Relaxed point defects in Ba2GeN (P21/c)

Each is one defect in a periodic cell, named by the atoms that it adds and removes. Nearby atoms may have rearranged, and its site needn't be the most stable one. Unless it was free, the lattice is the bulk crystal's, which may come from another functional.

One N vacancy (Ba32Ge16N15, net moment 1 μB), relaxed in r2SCAN:
63
Lattice="9.7038 0 9.3625 0.0901 -10.6326 -9.4081 9.7038 21.2651 9.3625" pbc="T T T"
Ba 3.651 -9.476 -5.773
Ba 3.653 -3.746 -5.169
N 1.264 -4.093 -4.175
Ge 3.886 1.106 -2.49
Ge 5.91 -4.232 -2.332
Ba 8.512 -6.354 -1.028
Ba 8.505 4.309 -1.038
N 8.569 -9.349 -0.718
Ba 3.586 -1.55 -0.479
Ba 8.522 -1.439 -0.477
N 8.486 1.263 -0.54
Ba 6.087 1.624 0.408
Ba 1.093 1.485 0.576
Ba 6.08 -4.196 1.093
Ba 6.221 6.461 1.125
N 8.555 -4.984 1.48
N 8.69 5.74 1.457
Ge 11.053 -1.251 2.103
Ge 8.641 4.069 2.248
Ge 5.807 -1.108 2.324
Ge 3.865 4.186 2.302
Ge 11.009 9.359 2.404
N 10.877 0.437 2.939
N 10.896 11.04 3.172
Ba 13.359 1.047 3.419
Ba 8.5 0.991 3.559
Ba 8.484 11.671 3.755
Ba 8.572 -3.84 4.087
N 8.524 4.13 4.072
Ba 8.682 6.857 4.11
Ba 13.339 6.928 4.274
Ba 6.179 3.746 5.061
Ba 10.861 3.852 5.249
Ba 10.812 14.444 5.201
Ba 10.996 -1.092 5.446
N 11.005 6.653 5.392
Ba 10.984 9.583 5.715
Ba 6.111 9.441 5.767
N 8.609 -0.396 6.102
N 8.548 10.201 6.306
Ge 8.543 1.29 6.862
Ge 8.43 11.897 7.033
Ge 10.98 17.222 7.021
Ge 15.627 6.438 7.051
Ge 13.541 11.633 7.052
Ge 10.996 6.635 7.22
N 10.848 15.545 7.804
N 10.863 4.943 7.946
Ba 13.323 14.751 8.199
Ba 13.326 4.158 8.254
Ba 18.42 9.163 8.728
Ba 13.492 8.995 9.033
Ba 15.939 12.203 9.743
Ba 10.795 12.343 9.935
N 10.961 20.019 9.98
Ba 11 17.038 10.298
Ba 10.94 6.246 10.514
Ge 18.116 14.61 11.619
Ge 15.839 9.528 11.687
Ge 13.448 14.844 11.67
N 18.132 14.66 13.449
Ba 15.753 14.344 14.468
Ba 15.826 20.125 15.134
